Relaxed structures from a DFT study of CHF3 adsorbed on TiN(111), with a full layer of O in the places of the next N

They can include metastable forms and reference structures, such as a clean host or a free molecule. Learned potentials proposed many of the starting structures, and made any amorphous part.

A slab (CF3HN36O24Ti48), relaxed in r2SCAN+rVV10 with the first 48 atoms held:
113
Lattice="10.3475 0 0 -5.1737 8.9612 0 0 0 26" pbc="T T F"
O 1.725 0 5
O 6.898 0 5
O -0.862 1.494 5
O 4.311 1.494 5
O 1.725 2.987 5
O 6.898 2.987 5
O -0.862 4.481 5
O 4.311 4.481 5
O -3.449 5.974 5
O 1.725 5.974 5
O -0.862 7.468 5
O 4.311 7.468 5
Ti 3.449 0 5.95
Ti 8.623 0 5.95
Ti 0.862 1.494 5.95
Ti 6.036 1.494 5.95
Ti -1.725 2.987 5.95
Ti 3.449 2.987 5.95
Ti 0.862 4.481 5.95
Ti 6.036 4.481 5.95
Ti -1.725 5.974 5.95
Ti 3.449 5.974 5.95
Ti -4.311 7.468 5.95
Ti 0.862 7.468 5.95
N 0 0 7.17
N 5.174 0 7.17
N 2.587 1.494 7.17
N 7.761 1.494 7.17
N 0 2.987 7.17
N 5.174 2.987 7.17
N -2.587 4.481 7.17
N 2.587 4.481 7.17
N 0 5.974 7.17
N 5.174 5.974 7.17
N -2.587 7.468 7.17
N 2.587 7.468 7.17
Ti 1.725 0 8.389
Ti 6.898 0 8.389
Ti -0.862 1.494 8.389
Ti 4.311 1.494 8.389
Ti 1.725 2.987 8.389
Ti 6.898 2.987 8.389
Ti -0.862 4.481 8.389
Ti 4.311 4.481 8.389
Ti -3.449 5.974 8.389
Ti 1.725 5.974 8.389
Ti -0.862 7.468 8.389
Ti 4.311 7.468 8.389
N 3.451 0.002 9.61
N 8.624 0.001 9.609
N 0.864 1.495 9.608
N 6.037 1.495 9.608
N -1.724 2.989 9.608
N 3.45 2.989 9.61
N 0.863 4.482 9.61
N 6.037 4.482 9.61
N -1.724 5.976 9.61
N 3.45 5.975 9.609
N -4.31 7.469 9.609
N 0.863 7.469 9.608
Ti 0.003 0.003 10.818
Ti 5.178 0.003 10.822
Ti 2.587 1.497 10.819
Ti 7.762 1.497 10.819
Ti 0 2.987 10.821
Ti 5.174 2.988 10.818
Ti -2.583 4.483 10.818
Ti 2.589 4.484 10.82
Ti 0.001 5.978 10.82
Ti 5.174 5.979 10.82
Ti -2.586 7.47 10.82
Ti 2.587 7.469 10.818
N 1.725 0.002 12.06
N 6.896 0.003 12.056
N -0.859 1.499 12.055
N 4.312 1.497 12.059
N 1.726 2.989 12.059
N 6.9 2.989 12.059
N -0.862 4.483 12.059
N 4.312 4.482 12.059
N -3.447 5.977 12.059
N 1.727 5.977 12.06
N -0.861 7.469 12.059
N 4.315 7.467 12.056
Ti 3.458 0.012 13.3
Ti 8.627 0.014 13.27
Ti 0.868 1.503 13.305
Ti 6.046 1.504 13.306
Ti -1.718 2.997 13.306
Ti 3.456 2.998 13.307
Ti 0.868 4.491 13.299
Ti 6.043 4.492 13.3
Ti -1.716 5.986 13.306
Ti 3.451 5.987 13.311
Ti -4.304 7.484 13.311
Ti 0.871 7.48 13.304
O 5.176 0.002 14.229
O 10.343 0.001 14.231
O 2.587 1.495 14.228
O 7.762 1.495 14.229
O 0 2.987 14.229
O 5.175 2.988 14.226
O -2.586 4.481 14.226
O 2.588 4.481 14.226
O 0.001 5.976 14.228
O 5.174 5.976 14.218
O -2.586 7.468 14.226
O 2.592 7.472 14.232
H 3.921 8.187 16.529
F 3.786 6.211 16.83
F 5.68 7.278 16.836
C 4.372 7.383 17.113
F 4.239 7.612 18.422

A slab (CF3HN36O24Ti48), relaxed in r2SCAN+rVV10 with the first 48 atoms held:
113
Lattice="10.3475 0 0 -5.1737 8.9612 0 0 0 26" pbc="T T F"
O 1.725 0 5
O 6.898 0 5
O -0.862 1.494 5
O 4.311 1.494 5
O 1.725 2.987 5
O 6.898 2.987 5
O -0.862 4.481 5
O 4.311 4.481 5
O -3.449 5.974 5
O 1.725 5.974 5
O -0.862 7.468 5
O 4.311 7.468 5
Ti 3.449 0 5.95
Ti 8.623 0 5.95
Ti 0.862 1.494 5.95
Ti 6.036 1.494 5.95
Ti -1.725 2.987 5.95
Ti 3.449 2.987 5.95
Ti 0.862 4.481 5.95
Ti 6.036 4.481 5.95
Ti -1.725 5.974 5.95
Ti 3.449 5.974 5.95
Ti -4.311 7.468 5.95
Ti 0.862 7.468 5.95
N 0 0 7.17
N 5.174 0 7.17
N 2.587 1.494 7.17
N 7.761 1.494 7.17
N 0 2.987 7.17
N 5.174 2.987 7.17
N -2.587 4.481 7.17
N 2.587 4.481 7.17
N 0 5.974 7.17
N 5.174 5.974 7.17
N -2.587 7.468 7.17
N 2.587 7.468 7.17
Ti 1.725 0 8.389
Ti 6.898 0 8.389
Ti -0.862 1.494 8.389
Ti 4.311 1.494 8.389
Ti 1.725 2.987 8.389
Ti 6.898 2.987 8.389
Ti -0.862 4.481 8.389
Ti 4.311 4.481 8.389
Ti -3.449 5.974 8.389
Ti 1.725 5.974 8.389
Ti -0.862 7.468 8.389
Ti 4.311 7.468 8.389
N 3.45 0.002 9.608
N 8.624 0.002 9.61
N 0.863 1.496 9.61
N 6.037 1.495 9.61
N -1.724 2.988 9.609
N 3.45 2.989 9.61
N 0.864 4.482 9.609
N 6.037 4.482 9.609
N -1.724 5.976 9.608
N 3.451 5.976 9.61
N -4.311 7.47 9.609
N 0.864 7.469 9.609
Ti 0.002 0.003 10.819
Ti 5.174 0.001 10.821
Ti 2.589 1.495 10.819
Ti 7.763 1.497 10.82
Ti 0.001 2.992 10.821
Ti 5.176 2.991 10.82
Ti -2.586 4.483 10.819
Ti 2.588 4.483 10.819
Ti 0.002 5.977 10.819
Ti 5.177 5.977 10.82
Ti -2.585 7.472 10.818
Ti 2.588 7.472 10.819
N 1.726 0.003 12.059
N 6.9 0.003 12.06
N -0.861 1.496 12.06
N 4.312 1.496 12.059
N 1.726 2.99 12.06
N 6.9 2.99 12.06
N -0.859 4.481 12.056
N 4.313 4.483 12.059
N -3.45 5.976 12.056
N 1.726 5.977 12.059
N -0.859 7.474 12.056
N 4.312 7.471 12.059
Ti 3.454 0.009 13.305
Ti 8.63 0.012 13.309
Ti 0.868 1.507 13.304
Ti 6.043 1.504 13.304
Ti -1.72 3.003 13.301
Ti 3.455 2.999 13.305
Ti 0.866 4.495 13.308
Ti 6.045 4.489 13.308
Ti -1.715 5.986 13.273
Ti 3.458 5.986 13.304
Ti -4.301 7.482 13.302
Ti 0.867 7.478 13.304
O 0.001 0.002 14.227
O 5.174 0 14.229
O 2.588 1.494 14.227
O 7.761 1.495 14.227
O 0.001 2.99 14.229
O 5.174 2.988 14.226
O -2.585 4.487 14.232
O 2.587 4.483 14.226
O 0 5.976 14.229
O 5.176 5.976 14.218
O -2.587 7.465 14.233
O 2.588 7.47 14.227
H -2.843 6.031 16.477
F 5.955 4.807 16.822
F 5.796 6.973 16.932
C 6.623 5.934 17.113
F -3.379 5.893 18.404

A slab (CF3HN36O24Ti48), relaxed in rev-vdW-DF2 with the first 48 atoms held:
113
Lattice="10.362 0 0 -5.181 8.9737 0 0 0 26.0364" pbc="T T F"
O 1.727 0 5.007
O 6.908 0 5.007
O -0.863 1.496 5.007
O 4.317 1.496 5.007
O 1.727 2.991 5.007
O 6.908 2.991 5.007
O -0.863 4.487 5.007
O 4.317 4.487 5.007
O -3.454 5.982 5.007
O 1.727 5.982 5.007
O -0.863 7.479 5.007
O 4.317 7.479 5.007
Ti 3.454 0 5.958
Ti 8.635 0 5.958
Ti 0.863 1.496 5.958
Ti 6.045 1.496 5.958
Ti -1.727 2.991 5.958
Ti 3.454 2.991 5.958
Ti 0.863 4.487 5.958
Ti 6.045 4.487 5.958
Ti -1.727 5.982 5.958
Ti 3.454 5.982 5.958
Ti -4.317 7.479 5.958
Ti 0.863 7.479 5.958
N 0 0 7.18
N 5.181 0 7.18
N 2.591 1.496 7.18
N 7.772 1.496 7.18
N 0 2.991 7.18
N 5.181 2.991 7.18
N -2.591 4.487 7.18
N 2.591 4.487 7.18
N 0 5.982 7.18
N 5.181 5.982 7.18
N -2.591 7.479 7.18
N 2.591 7.479 7.18
Ti 1.727 0 8.401
Ti 6.908 0 8.401
Ti -0.863 1.496 8.401
Ti 4.317 1.496 8.401
Ti 1.727 2.991 8.401
Ti 6.908 2.991 8.401
Ti -0.863 4.487 8.401
Ti 4.317 4.487 8.401
Ti -3.454 5.982 8.401
Ti 1.727 5.982 8.401
Ti -0.863 7.479 8.401
Ti 4.317 7.479 8.401
N 3.455 0.002 9.622
N 8.636 0.002 9.622
N 0.864 1.497 9.622
N 6.045 1.497 9.622
N -1.726 2.993 9.622
N 3.455 2.993 9.621
N 0.864 4.489 9.621
N 6.046 4.489 9.621
N -1.726 5.984 9.622
N 3.455 5.984 9.622
N -4.317 7.479 9.622
N 0.864 7.48 9.622
Ti 0.001 0.003 10.834
Ti 5.182 0.004 10.835
Ti 2.592 1.498 10.834
Ti 7.774 1.498 10.834
Ti 0.002 2.995 10.835
Ti 5.183 2.995 10.833
Ti -2.589 4.489 10.834
Ti 2.592 4.49 10.833
Ti 0.002 5.985 10.835
Ti 5.182 5.984 10.835
Ti -2.589 7.482 10.835
Ti 2.592 7.48 10.833
N 1.729 0.002 12.074
N 6.91 0.002 12.073
N -0.863 1.498 12.073
N 4.32 1.496 12.071
N 1.726 2.994 12.07
N 6.909 2.994 12.073
N -0.863 4.49 12.073
N 4.32 4.492 12.071
N -3.453 5.985 12.073
N 1.728 5.985 12.073
N -0.862 7.481 12.074
N 4.319 7.481 12.073
Ti 3.459 0.012 13.324
Ti 8.64 0.011 13.322
Ti 0.87 1.506 13.316
Ti 6.049 1.51 13.32
Ti -1.719 3.002 13.319
Ti 3.461 3.004 13.299
Ti 0.872 4.496 13.319
Ti 6.051 4.497 13.321
Ti -1.72 5.992 13.32
Ti 3.459 5.991 13.319
Ti -4.311 7.489 13.323
Ti 0.868 7.489 13.32
O 10.36 0 14.249
O 5.184 0.002 14.251
O 2.592 1.503 14.254
O 7.771 1.496 14.254
O 0.003 2.993 14.256
O 5.18 2.993 14.256
O -2.59 4.488 14.254
O 2.592 4.486 14.257
O 0.002 5.983 14.254
O 5.181 5.984 14.254
O -2.591 7.479 14.252
O 2.591 7.479 14.253
H 2.744 2.11 16.904
F 3.524 0.249 16.953
F 1.369 0.634 16.983
C 2.573 1.122 17.354
F 2.606 1.196 18.699

A slab (CF3HN36O24Ti48), relaxed in vdW-DF2 with the first 48 atoms held:
113
Lattice="10.6041 0 0 -5.3021 9.1834 0 0 0 26.6448" pbc="T T F"
O 1.768 0 5.124
O 7.069 0 5.124
O -0.883 1.531 5.124
O 4.418 1.531 5.124
O 1.768 3.061 5.124
O 7.069 3.061 5.124
O -0.883 4.592 5.124
O 4.418 4.592 5.124
O -3.535 6.122 5.124
O 1.768 6.122 5.124
O -0.883 7.653 5.124
O 4.418 7.653 5.124
Ti 3.534 0 6.098
Ti 8.837 0 6.098
Ti 0.883 1.531 6.098
Ti 6.186 1.531 6.098
Ti -1.768 3.061 6.098
Ti 3.534 3.061 6.098
Ti 0.883 4.592 6.098
Ti 6.186 4.592 6.098
Ti -1.768 6.122 6.098
Ti 3.534 6.122 6.098
Ti -4.418 7.653 6.098
Ti 0.883 7.653 6.098
N 0 0 7.348
N 5.302 0 7.348
N 2.651 1.531 7.348
N 7.953 1.531 7.348
N 0 3.061 7.348
N 5.302 3.061 7.348
N -2.651 4.592 7.348
N 2.651 4.592 7.348
N 0 6.122 7.348
N 5.302 6.122 7.348
N -2.651 7.653 7.348
N 2.651 7.653 7.348
Ti 1.768 0 8.597
Ti 7.069 0 8.597
Ti -0.883 1.531 8.597
Ti 4.418 1.531 8.597
Ti 1.768 3.061 8.597
Ti 7.069 3.061 8.597
Ti -0.883 4.592 8.597
Ti 4.418 4.592 8.597
Ti -3.535 6.122 8.597
Ti 1.768 6.122 8.597
Ti -0.883 7.653 8.597
Ti 4.418 7.653 8.597
N 3.535 0.001 9.832
N 8.837 0.001 9.832
N 0.884 4.593 9.831
N 6.187 4.593 9.831
N 0.884 1.532 9.852
N 6.186 1.532 9.852
N -1.766 3.062 9.852
N 3.536 3.062 9.852
N -1.767 6.124 9.853
N 3.535 6.125 9.852
N -4.417 7.654 9.853
N 0.884 7.654 9.853
Ti 5.272 0.004 11.09
Ti 10.575 0.003 11.088
Ti 2.668 1.507 11.088
Ti 7.971 1.507 11.089
Ti 0.017 3.092 11.092
Ti 5.32 3.092 11.089
Ti 2.621 4.596 11.086
Ti 7.924 4.594 11.089
Ti 0.016 6.099 11.089
Ti 5.318 6.097 11.089
Ti -2.634 7.684 11.093
Ti 2.668 7.682 11.092
N 1.76 3.075 12.348
N 4.433 4.595 12.348
N 1.782 0.002 12.352
N 7.084 0.002 12.351
N 4.413 1.52 12.351
N 9.714 1.521 12.353
N 7.064 3.075 12.351
N -0.87 4.594 12.351
N 1.762 6.113 12.353
N 7.064 6.113 12.353
N -0.889 7.667 12.353
N 4.413 7.665 12.35
Ti 0.885 1.538 13.566
Ti 6.189 1.542 13.568
Ti -1.759 3.069 13.57
Ti 3.542 3.07 13.553
Ti -1.762 6.13 13.57
Ti 3.537 6.13 13.569
Ti -4.414 7.66 13.571
Ti 0.888 7.659 13.569
Ti 3.54 0.007 13.799
Ti 8.84 0.01 13.793
Ti 0.891 4.601 13.785
Ti 6.192 4.601 13.79
O 5.291 0.003 14.567
O 10.589 0 14.564
O 2.66 1.528 14.568
O 7.96 1.52 14.569
O 0.013 3.077 14.569
O 5.309 3.078 14.569
O 2.638 4.589 14.572
O 7.94 4.592 14.57
O 0.008 6.11 14.568
O 5.308 6.11 14.569
O -2.644 7.668 14.566
O 2.66 7.668 14.568
F 3.425 0.178 17.246
H 2.803 2.105 17.213
F 1.288 0.766 17.303
C 2.55 1.148 17.663
F 2.608 1.219 19.023
